Relaxed point defects in TaVB3 (Cmcm)

Each is one defect in a periodic cell, named by the atoms that it adds and removes. Nearby atoms may have rearranged, and its site needn't be the most stable one. Unless it was free, the lattice is the bulk crystal's, which may come from another functional.

Cd in place of one Ta atom (B54CdTa17V18), relaxed in r2SCAN:
90
Lattice="-9.5743 0 0 3.1914 0 -9.146 4.7872 -9.3562 0" pbc="T T T"
Ta 1.643 -7.997 -8.387
Ta 4.74 -7.997 -8.381
Cd -1.596 -7.873 -8.384
B -3.256 -6.1 -8.382
B 0.065 -6.1 -8.386
B 3.191 -6.113 -8.384
V -3.2 -3.846 -8.383
V 0.009 -3.846 -8.384
V 3.191 -3.826 -8.384
B -4.777 -2.276 -8.385
B -1.596 -2.294 -8.384
B 1.586 -2.276 -8.383
B -4.759 -0.46 -8.386
B -1.596 -0.465 -8.384
B 1.567 -0.46 -8.382
B 0.039 -8.916 -6.858
B 6.342 -8.918 -6.853
B -4.784 -3.229 -6.861
B -1.596 -3.247 -6.861
B 1.593 -3.228 -6.86
Ta -3.178 -1.374 -6.855
Ta -0.014 -1.375 -6.853
Ta -6.383 -1.346 -6.864
B 3.192 -8.917 -6.847
B -3.247 -7.074 -6.837
B 0.055 -7.075 -6.843
B 3.193 -7.068 -6.849
V -1.596 -5.513 -6.847
V 1.616 -5.504 -6.848
V 4.769 -5.504 -6.848
Ta -1.594 -7.995 -5.343
Ta 1.607 -7.998 -5.328
Ta 4.774 -7.999 -5.312
B -3.202 -6.13 -5.33
B 0.01 -6.129 -5.337
B 3.191 -6.121 -5.323
V -3.191 -3.85 -5.33
V -0.003 -3.847 -5.326
V 3.191 -3.827 -5.346
B -4.783 -2.284 -5.339
B -1.596 -2.292 -5.33
B 1.591 -2.279 -5.333
B -4.777 -0.453 -5.342
B -1.596 -0.457 -5.328
B 1.586 -0.453 -5.336
B -3.191 -8.91 -3.811
B 0.004 -8.91 -3.822
B 3.187 -8.91 -3.799
B -3.191 -7.076 -3.811
B 0.006 -7.074 -3.82
B 3.186 -7.074 -3.801
V -4.789 -5.517 -3.795
V -1.594 -5.517 -3.826
V 1.596 -5.517 -3.811
B -4.785 -3.237 -3.813
B -1.597 -3.237 -3.808
B 1.596 -3.233 -3.811
Ta -6.383 -1.36 -3.817
Ta -3.191 -1.362 -3.811
Ta 0 -1.36 -3.805
Ta -1.583 -7.999 -2.309
Ta 1.585 -7.998 -2.293
Ta 4.785 -7.995 -2.278
B -3.181 -6.13 -2.291
B 0 -6.121 -2.299
B 3.182 -6.129 -2.285
V -6.38 -3.847 -2.295
V -3.192 -3.85 -2.292
V 0 -3.827 -2.275
B -4.787 -2.292 -2.291
B -1.6 -2.284 -2.283
B 1.601 -2.279 -2.289
B -7.968 -0.453 -2.286
B -4.787 -0.457 -2.294
B -1.606 -0.453 -2.28
B -3.151 -8.918 -0.769
B -0.001 -8.917 -0.775
B 3.152 -8.916 -0.763
B -3.136 -7.074 -0.784
B -0.001 -7.068 -0.773
B 3.137 -7.075 -0.779
V -4.786 -5.513 -0.775
V -1.577 -5.504 -0.773
V 1.576 -5.504 -0.773
B -4.787 -3.247 -0.761
B -1.599 -3.229 -0.76
B 1.598 -3.228 -0.761
Ta -6.369 -1.375 -0.769
Ta -3.205 -1.374 -0.766
Ta 0 -1.346 -0.758

Cd in place of one V atom (B54CdTa18V17), relaxed in r2SCAN:
90
Lattice="-9.5743 0 0 3.1914 0 -9.146 4.7872 -9.3562 0" pbc="T T T"
Ta -1.596 -8.002 -8.384
Ta 1.59 -8.003 -8.382
Ta 4.793 -8.003 -8.385
B 3.191 -6.255 -8.384
B -3.18 -6.117 -8.384
B -0.011 -6.117 -8.383
Cd 3.191 -4.009 -8.384
V -3.143 -3.839 -8.384
V -0.049 -3.839 -8.383
B -4.731 -2.255 -8.385
B -1.596 -2.271 -8.384
B 1.539 -2.255 -8.382
B -4.777 -0.452 -8.385
B 1.585 -0.452 -8.383
B -1.596 -0.439 -8.384
B 0.001 -8.906 -6.861
B 3.191 -8.9 -6.852
B 6.382 -8.907 -6.859
B -3.186 -7.08 -6.86
B -0.005 -7.078 -6.859
V -1.596 -5.521 -6.854
B -1.596 -3.228 -6.851
Ta -6.382 -1.359 -6.861
Ta -3.178 -1.347 -6.852
Ta -0.014 -1.347 -6.85
B 3.191 -7.073 -6.85
V 1.54 -5.54 -6.822
V 4.842 -5.54 -6.821
B -4.7 -3.205 -6.828
B 1.509 -3.202 -6.824
Ta -1.596 -8.009 -5.34
Ta 1.599 -7.99 -5.33
Ta 4.785 -7.991 -5.331
B -3.184 -6.122 -5.333
B -0.005 -6.122 -5.332
B 3.191 -6.112 -5.335
V -3.177 -3.839 -5.321
V -0.018 -3.838 -5.316
V 3.196 -3.832 -5.333
B -4.781 -2.274 -5.333
B -1.596 -2.274 -5.328
B 1.59 -2.278 -5.327
B 1.59 -0.453 -5.331
B -4.782 -0.449 -5.337
B -1.597 -0.439 -5.327
B -3.191 -8.908 -3.811
B 0 -8.902 -3.813
B 3.192 -8.902 -3.809
B -3.191 -7.077 -3.811
B -0.003 -7.069 -3.808
B 3.195 -7.069 -3.814
V -4.783 -5.514 -3.813
V -1.6 -5.514 -3.809
V 1.596 -5.516 -3.811
B -4.782 -3.226 -3.818
B -1.601 -3.226 -3.803
B 1.596 -3.23 -3.811
Ta -6.381 -1.355 -3.814
Ta -0.002 -1.355 -3.808
Ta -3.191 -1.348 -3.811
Ta -1.593 -7.991 -2.29
Ta 1.593 -7.99 -2.292
Ta 4.787 -8.009 -2.282
B -3.199 -6.122 -2.288
B 0 -6.112 -2.286
B 3.197 -6.122 -2.289
V -6.365 -3.838 -2.305
V -3.206 -3.839 -2.301
V -0.005 -3.832 -2.288
B -4.787 -2.274 -2.293
B -1.602 -2.274 -2.289
B 1.602 -2.278 -2.295
B -7.973 -0.453 -2.291
B -4.786 -0.439 -2.295
B -1.601 -0.449 -2.285
B -3.191 -8.907 -0.762
B 0 -8.9 -0.77
B 3.19 -8.906 -0.76
B -3.197 -7.08 -0.762
B 0 -7.073 -0.772
B 3.197 -7.078 -0.763
V -4.787 -5.521 -0.768
V -1.651 -5.54 -0.8
V 1.652 -5.54 -0.8
B -4.787 -3.228 -0.771
B -1.683 -3.205 -0.794
B 1.682 -3.202 -0.797
Ta 0 -1.359 -0.761
Ta -6.369 -1.347 -0.771
Ta -3.205 -1.347 -0.769

Cd in place of one B atom (B53CdTa18V18), relaxed in r2SCAN:
90
Lattice="-9.5743 0 0 3.1914 0 -9.146 4.7872 -9.3562 0" pbc="T T T"
Ta 1.546 -8.059 -8.383
Ta 4.837 -8.059 -8.384
Ta -1.596 -8.002 -8.384
B -3.194 -6.121 -8.384
B 0.003 -6.121 -8.384
Cd 3.191 -5.932 -8.384
V -3.195 -3.834 -8.384
V 0.003 -3.834 -8.384
V 3.191 -3.588 -8.384
B -1.596 -2.281 -8.384
B -4.757 -2.24 -8.384
B 1.566 -2.24 -8.384
B -1.596 -0.452 -8.384
B -4.787 -0.446 -8.384
B 1.595 -0.446 -8.384
B -3.179 -7.086 -6.855
B -0.014 -7.085 -6.854
V -1.597 -5.525 -6.854
B -4.776 -3.21 -6.853
B -1.595 -3.234 -6.857
B 1.585 -3.21 -6.852
Ta -3.186 -1.356 -6.851
Ta -0.005 -1.358 -6.851
B -0.005 -8.908 -6.848
B 3.193 -8.921 -6.845
B 6.387 -8.91 -6.85
Ta -6.382 -1.337 -6.849
B 3.192 -7.182 -6.701
V 1.43 -5.468 -6.706
V 4.951 -5.467 -6.707
Ta -1.598 -8.018 -5.327
Ta 1.582 -8.011 -5.315
Ta 4.803 -8.012 -5.316
B -3.156 -6.146 -5.308
B -0.041 -6.147 -5.308
B 3.196 -6.123 -5.312
V -0.004 -3.85 -5.324
V -3.186 -3.848 -5.327
V 3.192 -3.833 -5.341
B -4.783 -2.277 -5.332
B -1.595 -2.285 -5.332
B 1.591 -2.281 -5.331
B -4.787 -0.457 -5.329
B -1.593 -0.468 -5.326
B 1.593 -0.46 -5.33
B -3.191 -8.928 -3.811
B -0.007 -8.919 -3.802
B 3.198 -8.919 -3.819
B -3.191 -7.095 -3.811
B -0.008 -7.086 -3.815
B 3.2 -7.086 -3.806
V -4.777 -5.524 -3.8
V -1.606 -5.524 -3.822
V 1.596 -5.533 -3.811
B -4.787 -3.237 -3.818
B -1.596 -3.237 -3.803
B 1.596 -3.239 -3.811
Ta -6.384 -1.369 -3.812
Ta -3.191 -1.365 -3.811
Ta 0.001 -1.369 -3.81
Ta -1.611 -8.012 -2.306
Ta 1.609 -8.011 -2.306
Ta 4.789 -8.018 -2.295
B -3.227 -6.146 -2.314
B -0.005 -6.123 -2.31
B 3.232 -6.147 -2.313
V -6.379 -3.85 -2.298
V -3.196 -3.848 -2.295
V 0 -3.833 -2.281
B -4.788 -2.285 -2.29
B -1.6 -2.277 -2.289
B 1.6 -2.281 -2.29
B -7.976 -0.46 -2.291
B -4.79 -0.468 -2.295
B -1.596 -0.457 -2.292
B -0.001 -7.182 -0.921
V -1.76 -5.467 -0.915
V 1.762 -5.468 -0.916
B -3.196 -8.91 -0.772
B -0.001 -8.921 -0.777
B 3.196 -8.908 -0.774
B -3.204 -7.086 -0.767
B 3.206 -7.085 -0.768
V -4.786 -5.525 -0.768
B -4.788 -3.234 -0.765
B -1.607 -3.21 -0.768
B 1.606 -3.21 -0.77
Ta -6.377 -1.358 -0.77
Ta -3.197 -1.356 -0.771
Ta -0.001 -1.337 -0.773
